Relaxed crystal structures

In2IrO6 (P42/mnm), relaxed in r2SCAN:
{"group": "P4_2/mnm", "cell": {"a": 4.741, "c": 9.828}, "sites": [["In", "4e", 0, 0, 0.3317], ["Ir", "2a", 0, 0, 0], ["O", "4f", 0.2787, 0.2787, 0], ["O", "8j", 0.3131, 0.3131, 0.3476]]}

FeInO2F2 (I41md), relaxed in r2SCAN:
{"group": "I4_1md", "cell": {"a": 6.653, "c": 6.582}, "sites": [["Fe", "4a", 0, 0, 0], ["In", "4a", 0, 0, 0.5593], ["O", "8b", 0, 0.2912, 0.0488], ["F", "8b", 0, 0.3152, 0.5412]]}

MnInO3 (Cc), relaxed in r2SCAN:
{"group": "Cc", "cell": {"a": 9.201, "b": 5.26, "c": 5.672, "beta": 124.72}, "sites": [["Mn", "4a", 0, 0.2512, 0], ["In", "4a", 0.2882, 0.2484, 0.8651], ["O", "4a", 0.9254, 0.4631, 0.2294], ["O", "4a", 0.0452, 0.9375, 0.2017], ["O", "4a", 0.2479, 0.3723, 0.2132]]}

InReO4 (I41md), relaxed in r2SCAN:
{"group": "I4_1md", "cell": {"a": 6.648, "c": 6.468}, "sites": [["Re", "4a", 0, 0, 0], ["In", "4a", 0, 0, 0.492], ["O", "8b", 0, 0.2982, 0.0134], ["O", "8b", 0, 0.3106, 0.4715]]}

MnInO(AsO4) (C2/c), relaxed in r2SCAN:
{"group": "C2/c", "cell": {"a": 8.222, "b": 8.245, "c": 7.597, "beta": 123.46}, "sites": [["Mn", "4a", 0, 0, 0], ["In", "4c", 0.25, 0.25, 0], ["As", "4e", 0, 0.3747, 0.25], ["O", "4e", 0, 0.8691, 0.25], ["O", "8f", 0.0511, 0.2515, 0.1093], ["O", "8f", 0.3037, 0.9958, 0.1039]]}

InSbO4 (P-421m), no spin, relaxed in r2SCAN:
{"group": "P-42_1m", "cell": {"a": 4.76, "c": 6.466}, "sites": [["Sb", "2c", 0, 0.5, 0.1222], ["In", "2c", 0, 0.5, 0.6217], ["O", "4e", 0.3006, 0.8006, 0.1081], ["O", "4e", 0.3114, 0.8114, 0.6476]]}

InSbO4 (I41md), no spin, relaxed in r2SCAN:
{"group": "I4_1md", "cell": {"a": 6.745, "c": 6.471}, "sites": [["Sb", "4a", 0, 0, 0], ["In", "4a", 0, 0, 0.4865], ["O", "8b", 0, 0.3073, 0.0102], ["O", "8b", 0, 0.3075, 0.472]]}

InOsO4 (Pnc2), relaxed in r2SCAN:
{"group": "Pnc2", "cell": {"a": 5.379, "b": 4.602, "c": 5.671}, "sites": [["Os", "2a", 0, 0, 0.165], ["In", "2b", 0.5, 0, 0.8471], ["O", "4c", 0.1442, 0.2554, 0.4077], ["O", "4c", 0.6897, 0.2049, 0.1362]]}
